Relaxed surfaces of ZnAsGaS (R3m)

Miller indices refer to the conventional cell with roughly a = 3.9 Å, c = 38.3 Å. A slab's termination, or an adsorbate's site, needn't be the most stable one. Unless it was free, the lattice is the bulk crystal's, which may come from another functional.

A (11-20) slab (12 As, 12 Ga, 12 S and 12 Zn atoms), relaxed in r2SCAN+rVV10:
48
Lattice="6.7696 0 0 2.2565 12.7187 0 0 0 23.7111" pbc="T T F"
As 6.67 2.485 6.612
As 2.142 5.796 6.592
S 4.53 8.847 6.999
S 6.82 11.921 7.007
Ga 1.97 3.431 7.313
Ga 4.228 6.624 7.37
Zn 6.568 0.252 7.486
Zn 6.535 9.797 7.554
Ga 5.747 3.175 8.767
Ga 1.244 6.462 8.77
As 3.452 2.402 8.891
As 5.739 5.651 8.927
Zn 3.433 9.62 8.914
Zn 5.694 12.696 8.89
S 7.987 8.801 9.025
S 3.455 11.904 9.009
As 6.816 2.4 10.825
As 2.322 5.682 10.812
Ga 2.325 3.206 10.899
Ga 4.597 6.473 10.917
S 4.593 8.824 10.865
S 6.826 11.896 10.871
Zn 2.306 12.697 10.944
Zn 6.836 9.605 10.955
Ga 5.71 3.206 12.812
Ga 1.212 6.473 12.794
S 7.978 8.824 12.846
Zn 3.452 9.605 12.756
S 3.442 11.896 12.84
Zn 5.691 12.697 12.767
As 3.431 2.4 12.886
As 5.707 5.682 12.899
S 4.602 8.801 14.686
S 6.84 11.904 14.702
As 6.837 2.402 14.82
As 2.354 5.651 14.784
Zn 6.818 9.62 14.798
Zn 2.309 12.696 14.821
Ga 2.362 3.175 14.944
Ga 4.628 6.462 14.941
Zn 3.183 0.252 16.225
Zn 3.15 9.797 16.157
Ga 7.613 6.624 16.341
Ga 5.355 3.431 16.398
S 7.915 8.847 16.712
S 3.435 11.921 16.704
As 3.286 2.485 17.1
As 5.526 5.796 17.119

A (1 0 -1 16) slab (12 As, 12 Ga, 12 S and 12 Zn atoms), relaxed in r2SCAN+rVV10 with the first 16 atoms held:
48
Lattice="3.9084 0 0 0 22.0828 0 0 0 23.8295" pbc="T T F"
Zn 0 0.023 10.925
As 1.954 15.236 10.881
Ga 0 16.624 10.869
S 1.954 20.742 10.902
S 1.954 4.106 11.006
Zn 0 5.483 11.011
As 1.954 9.644 10.981
Ga 0 11.041 10.958
As 0 18.003 12.83
Ga 1.954 19.391 12.818
S 0 1.426 12.851
Zn 1.954 2.79 12.874
As 0 12.412 12.93
Ga 1.954 13.808 12.907
S 0 6.873 12.956
Zn 1.954 8.25 12.96
As 1.954 3.855 6.742
As 1.954 9.376 6.68
S 1.954 15.269 7.005
S 1.954 20.798 7.071
Ga 0 10.578 7.299
Ga 0 5.056 7.42
Zn 0 16.293 7.539
Zn 0 21.858 7.623
Ga 1.954 8.27 8.925
As 0 12.424 8.868
Ga 1.954 13.818 8.877
Zn 1.954 19.436 8.901
Zn 1.954 2.865 8.95
As 0 6.846 9.025
S 0 18.082 8.981
S 0 1.45 9.151
S 1.954 4.213 14.752
As 1.954 20.851 14.768
Ga 0 0.181 14.857
Zn 0 5.623 14.866
S 1.954 9.592 14.902
Zn 0 10.966 14.941
As 1.954 15.19 14.921
Ga 0 16.599 14.951
Ga 1.954 2.575 16.3
Zn 1.954 7.837 16.326
Zn 1.954 13.275 16.404
Ga 1.954 19.055 16.401
S 0 6.757 16.854
S 0 12.209 16.906
As 0 1.412 17.002
As 0 17.89 17.089

A (1 0 -1 10) slab (20 As, 20 Ga, 20 S and 20 Zn atoms), relaxed in r2SCAN+rVV10 with the first 32 atoms held:
80
Lattice="7.8169 0 0 0 17.0019 0 0 0 25.7132" pbc="T T F"
As 0 5.339 10.849
As 3.908 5.339 10.849
S 1.954 13.912 10.785
S 5.863 13.912 10.785
Ga 1.954 6.704 11.147
Ga 5.863 6.704 11.147
Zn 0 15.234 11.12
Zn 3.908 15.234 11.12
As 0 10.804 12.034
As 3.908 10.804 12.034
S 1.954 2.189 12.136
S 5.863 2.189 12.136
Ga 1.954 12.158 12.341
Ga 5.863 12.158 12.341
Zn 0 3.527 12.456
Zn 3.908 3.527 12.456
S 0 16.159 13.317
S 3.908 16.159 13.317
As 1.954 7.585 13.381
As 5.863 7.585 13.381
Zn 1.954 0.479 13.653
Zn 5.863 0.479 13.653
Ga 0 8.95 13.679
Ga 3.908 8.95 13.679
As 1.954 13.05 14.566
As 5.863 13.05 14.566
S 0 4.435 14.668
S 3.908 4.435 14.668
Ga 0 14.404 14.873
Ga 3.908 14.404 14.873
Zn 1.954 5.774 14.988
Zn 5.863 5.774 14.988
As 3.912 6.219 6.57
As 7.813 6.219 6.57
S 1.954 14.782 7.13
S 5.863 14.78 7.132
Ga 1.954 7.185 7.541
Ga 5.863 7.227 7.51
Zn 3.909 15.628 7.883
Zn 7.816 15.628 7.883
As 5.863 2.991 7.999
S 0 11.681 8.24
S 3.908 11.681 8.24
Ga 4.067 4.554 8.398
Ga 7.658 4.554 8.398
Zn 1.954 12.912 8.504
Zn 5.863 12.911 8.505
As 1.954 3.416 8.721
As 1.954 8.562 9.512
As 5.863 8.564 9.511
S 3.917 0.048 9.693
S 7.809 0.048 9.693
Ga 0.002 9.977 9.727
Ga 3.907 9.977 9.727
Zn 1.954 1.32 9.94
Zn 5.863 1.491 9.861
S 5.863 1.341 15.821
S 1.954 1.352 15.837
As 3.912 9.884 15.937
As 7.813 9.884 15.937
Zn 3.971 2.638 16.132
Zn 7.754 2.638 16.132
Ga 1.954 11.268 16.33
Ga 5.863 11.276 16.337
Zn 3.911 7.79 17.015
Zn 7.814 7.79 17.015
Ga 1.954 16.334 16.961
As 4.123 15.451 17.132
As 7.603 15.451 17.132
S 1.954 6.581 17.286
S 5.863 6.57 17.288
Zn 1.954 4.432 18.099
Zn 5.863 4.423 18.124
Ga 5.863 0.274 18.181
Ga 0.011 13.307 18.221
Ga 3.897 13.307 18.221
S 0.005 3.337 18.378
S 3.904 3.337 18.378
As 1.954 11.99 18.692
As 5.863 12 18.689

A (11-23) slab (12 As, 12 Ga, 12 S and 12 Zn atoms), relaxed in r2SCAN+rVV10 with the first 18 atoms held:
48
Lattice="6.7696 0 0 -1.1283 12.8679 0 0 0 25.1529" pbc="T T F"
Ga 2.257 2.024 10.457
As 2.257 4.474 10.833
Ga 4.513 5.274 10.956
S 4.513 7.592 11.312
Zn 0 8.349 11.429
S 0 10.608 11.776
Zn 2.257 11.388 11.895
As 3.385 0.913 12.263
Ga 5.641 1.727 12.388
As 5.641 4.177 12.765
Ga 1.128 4.977 12.888
S 1.128 7.295 13.244
Zn 3.385 8.052 13.36
S 3.385 10.311 13.707
Zn 5.641 11.091 13.827
As 0 0.616 14.195
Ga 2.257 1.43 14.32
As 2.257 3.88 14.696
As 1.998 5.265 6.566
Ga 4 5.971 7.451
S 4.511 8.207 7.496
S -0.004 11.167 7.969
As 3.102 1.62 8.167
Zn -0.233 8.961 8.169
Zn 1.963 12.146 8.626
As 5.63 4.776 8.842
Ga 1.239 5.428 8.774
Ga 5.192 2.374 8.919
Zn 3.347 8.616 9.443
S 1.164 7.764 9.519
S 3.401 10.867 9.933
Zn 5.632 11.658 9.914
As -0.015 1.188 10.315
Ga 4.589 4.564 14.914
S 4.549 6.943 15.106
Zn 0 7.738 15.266
S 0.016 10.027 15.605
Zn 2.288 10.755 15.72
As 3.554 0.32 16.076
Ga 5.822 1.339 16.347
Ga 0.794 4.602 16.428
Zn 3.099 7.702 16.684
As 5.466 3.679 17.033
S 1.077 6.748 17.106
Zn 5.31 10.804 17.195
Ga 1.83 0.29 17.603
S 3.328 9.743 17.554
As 6.503 0.041 18.431
